Relaxed structures from a DFT study of TiBr4 adsorbed on bare Co(0001)

They can include metastable forms and reference structures, such as a clean host or a free molecule. Learned potentials proposed many of the starting structures, and made any amorphous part.

A slab (Br4Co64Ti, net moment 114.6 μB), relaxed in r2SCAN+rVV10 with the first 32 atoms held:
69
Lattice="9.8533 0 0 -4.9267 8.5332 0 0 0 27" pbc="T T F"
Co 0 1.422 5
Co 2.463 1.422 5
Co 4.927 1.422 5
Co 7.39 1.422 5
Co -1.232 3.555 5
Co 1.232 3.555 5
Co 3.695 3.555 5
Co 6.158 3.555 5
Co -2.463 5.689 5
Co 0 5.689 5
Co 2.463 5.689 5
Co 4.927 5.689 5
Co -3.695 7.822 5
Co -1.232 7.822 5
Co 1.232 7.822 5
Co 3.695 7.822 5
Co 1.232 0.711 7.001
Co 3.695 0.711 7.001
Co 6.158 0.711 7.001
Co 8.622 0.711 7.001
Co 0 2.844 7.001
Co 2.463 2.844 7.001
Co 4.927 2.844 7.001
Co 7.39 2.844 7.001
Co -1.232 4.978 7.001
Co 1.232 4.978 7.001
Co 3.695 4.978 7.001
Co 6.158 4.978 7.001
Co -2.463 7.111 7.001
Co 0 7.111 7.001
Co 2.463 7.111 7.001
Co 4.927 7.111 7.001
Co -1.273 3.581 9.041
Co 2.424 5.68 9.027
Co 1.156 7.866 9.025
Co 3.707 7.861 9.041
Co -0.05 1.447 9.068
Co 7.356 1.426 9.092
Co 2.42 1.453 9.052
Co 4.9 1.451 9.083
Co 1.197 3.581 9.08
Co 3.656 3.555 9.082
Co 6.109 3.574 9.057
Co -2.497 5.71 9.054
Co -0.027 5.717 9.087
Co 4.879 5.723 9.06
Co -3.727 7.841 9.073
Co -1.27 7.841 9.067
Co 2.447 7.133 10.822
Co 1.196 0.745 10.964
Co 3.666 0.724 10.964
Co -0.037 2.856 10.963
Co 2.41 2.857 11.049
Co 4.913 2.865 11.03
Co 7.357 2.88 10.962
Co -1.277 4.98 10.976
Co 1.174 5.008 11.047
Co 3.656 5.008 10.992
Co 6.135 5 10.953
Co -2.485 7.133 10.975
Co -0.019 7.134 11.045
Co 6.129 0.717 11.055
Co 8.576 0.726 11.084
Co 4.921 7.121 11.084
Ti 2.913 6.604 12.927
Br 3.545 3.819 13.17
Br 7.294 0.635 13.342
Br 0.451 5.917 13.374
Br 5.346 7.034 13.565

A slab (Br4Co64Ti, net moment 115.3 μB), relaxed in r2SCAN+rVV10 with the first 32 atoms held:
69
Lattice="9.8533 0 0 -4.9267 8.5332 0 0 0 27" pbc="T T F"
Co 0 1.422 5
Co 2.463 1.422 5
Co 4.927 1.422 5
Co 7.39 1.422 5
Co -1.232 3.555 5
Co 1.232 3.555 5
Co 3.695 3.555 5
Co 6.158 3.555 5
Co -2.463 5.689 5
Co 0 5.689 5
Co 2.463 5.689 5
Co 4.927 5.689 5
Co -3.695 7.822 5
Co -1.232 7.822 5
Co 1.232 7.822 5
Co 3.695 7.822 5
Co 1.232 0.711 7.001
Co 3.695 0.711 7.001
Co 6.158 0.711 7.001
Co 8.622 0.711 7.001
Co 0 2.844 7.001
Co 2.463 2.844 7.001
Co 4.927 2.844 7.001
Co 7.39 2.844 7.001
Co -1.232 4.978 7.001
Co 1.232 4.978 7.001
Co 3.695 4.978 7.001
Co 6.158 4.978 7.001
Co -2.463 7.111 7.001
Co 0 7.111 7.001
Co 2.463 7.111 7.001
Co 4.927 7.111 7.001
Co 7.359 1.443 9.046
Co 1.204 3.584 9.049
Co -2.502 5.662 9.038
Co -3.769 7.864 9.026
Co -1.234 7.863 9.03
Co -0.034 1.438 9.076
Co 2.427 1.43 9.091
Co 4.885 1.445 9.069
Co -1.259 3.573 9.059
Co 3.659 3.579 9.051
Co 6.111 3.586 9.077
Co -0.044 5.717 9.086
Co 2.428 5.715 9.063
Co 4.91 5.718 9.082
Co 1.201 7.835 9.079
Co 3.647 7.847 9.097
Co -2.507 7.117 10.824
Co 1.226 0.728 11.043
Co 6.112 0.743 10.96
Co 8.581 0.776 11.041
Co -0.02 2.852 10.958
Co 2.43 2.88 10.969
Co 4.894 2.859 10.976
Co 7.362 2.868 10.956
Co -1.25 4.976 11.031
Co 1.215 4.99 11
Co 3.671 4.989 10.957
Co -0.035 7.137 11.046
Co 2.418 7.118 11.025
Co 4.916 7.133 11.039
Co 3.661 0.716 11.079
Co 6.126 4.99 11.122
Ti -2.361 6.929 12.922
Br 3.589 7.887 13.059
Br -0.078 5.887 13.318
Br 2.489 0.807 13.545
Br 6.094 5.057 13.728

A slab (Br4Co64Ti, net moment 102.5 μB), relaxed in rev-vdW-DF2 with the first 32 atoms held:
69
Lattice="9.8918 0 0 -4.9459 8.5665 0 0 0 27.1053" pbc="T T F"
Co 0 1.428 5.019
Co 2.473 1.428 5.019
Co 4.946 1.428 5.019
Co 7.419 1.428 5.019
Co -1.237 3.569 5.019
Co 1.237 3.569 5.019
Co 3.709 3.569 5.019
Co 6.182 3.569 5.019
Co -2.473 5.711 5.019
Co 0 5.711 5.019
Co 2.473 5.711 5.019
Co 4.946 5.711 5.019
Co -3.709 7.853 5.019
Co -1.237 7.853 5.019
Co 1.237 7.853 5.019
Co 3.709 7.853 5.019
Co 1.237 0.714 7.028
Co 3.709 0.714 7.028
Co 6.182 0.714 7.028
Co 8.656 0.714 7.028
Co 0 2.855 7.028
Co 2.473 2.855 7.028
Co 4.946 2.855 7.028
Co 7.419 2.855 7.028
Co -1.237 4.997 7.028
Co 1.237 4.997 7.028
Co 3.709 4.997 7.028
Co 6.182 4.997 7.028
Co -2.473 7.139 7.028
Co 0 7.139 7.028
Co 2.473 7.139 7.028
Co 4.946 7.139 7.028
Co -0.004 5.669 9.039
Co -1.253 7.863 9.032
Co 1.272 7.878 9.039
Co 0.01 1.423 9.067
Co 2.482 1.428 9.07
Co 4.958 1.408 9.083
Co 7.42 1.427 9.076
Co -1.234 3.57 9.076
Co 1.244 3.567 9.067
Co 3.721 3.569 9.065
Co 6.189 3.567 9.06
Co -2.449 5.712 9.083
Co 2.471 5.713 9.077
Co 4.953 5.702 9.065
Co -3.704 7.846 9.07
Co 3.716 7.848 9.067
Co 0.014 7.131 10.863
Co 1.227 0.721 11.021
Co 3.71 0.725 11.038
Co 8.664 0.715 10.997
Co 0.005 2.849 10.997
Co 2.481 2.853 10.983
Co 4.947 2.862 10.995
Co 7.417 2.857 10.99
Co 1.246 4.984 11.039
Co 3.724 4.99 11.024
Co 6.178 4.995 10.995
Co -2.481 7.135 11.039
Co 2.489 7.139 11.039
Co 4.953 7.135 10.983
Co 6.195 0.727 11.099
Co -1.24 4.981 11.1
Ti -0.005 7.142 12.934
Br 2.301 5.811 13.248
Br -2.284 8.458 13.252
Br 6.197 0.704 13.606
Br -1.219 4.99 13.606

A slab (Br4Co64Ti, net moment 104.5 μB), relaxed in vdW-DF2 with the first 32 atoms held:
69
Lattice="10.2031 0 0 -5.1016 8.8362 0 0 0 27.9585" pbc="T T F"
Co 0 1.472 5.178
Co 2.55 1.472 5.178
Co 5.102 1.472 5.178
Co 7.652 1.472 5.178
Co -1.276 3.681 5.178
Co 1.276 3.681 5.178
Co 3.826 3.681 5.178
Co 6.377 3.681 5.178
Co -2.55 5.891 5.178
Co 0 5.891 5.178
Co 2.55 5.891 5.178
Co 5.102 5.891 5.178
Co -3.826 8.1 5.178
Co -1.276 8.1 5.178
Co 1.276 8.1 5.178
Co 3.826 8.1 5.178
Co 1.276 0.736 7.249
Co 3.826 0.736 7.249
Co 6.377 0.736 7.249
Co 8.928 0.736 7.249
Co 0 2.945 7.249
Co 2.55 2.945 7.249
Co 5.102 2.945 7.249
Co 7.652 2.945 7.249
Co -1.276 5.155 7.249
Co 1.276 5.155 7.249
Co 3.826 5.155 7.249
Co 6.377 5.155 7.249
Co -2.55 7.363 7.249
Co 0 7.363 7.249
Co 2.55 7.363 7.249
Co 5.102 7.363 7.249
Co 0.012 1.467 9.342
Co 3.842 3.677 9.345
Co 6.389 3.676 9.343
Co 5.115 5.881 9.345
Co -1.277 8.101 9.338
Co 5.12 1.447 9.374
Co 2.566 1.47 9.353
Co 7.654 1.467 9.365
Co -1.269 3.685 9.365
Co 1.287 3.679 9.352
Co -2.519 5.89 9.374
Co 0 5.856 9.351
Co 2.553 5.89 9.358
Co -3.815 8.09 9.353
Co 1.306 8.119 9.351
Co 3.836 8.093 9.352
Co 1.26 0.747 11.343
Co 8.941 0.735 11.333
Co 0.009 2.936 11.333
Co 2.565 2.941 11.32
Co 5.107 2.95 11.331
Co 7.653 2.946 11.326
Co 3.854 5.139 11.347
Co 6.377 5.149 11.331
Co 0.019 7.354 11.288
Co 5.113 7.356 11.32
Co 3.817 0.749 11.374
Co 1.301 5.135 11.373
Co -2.565 7.367 11.374
Co 2.581 7.352 11.373
Co 6.395 0.753 11.456
Co -1.28 5.132 11.456
Ti 0 7.364 13.447
Br 2.317 6.027 13.814
Br -2.291 8.687 13.828
Br 6.379 0.697 14.121
Br -1.239 5.173 14.121
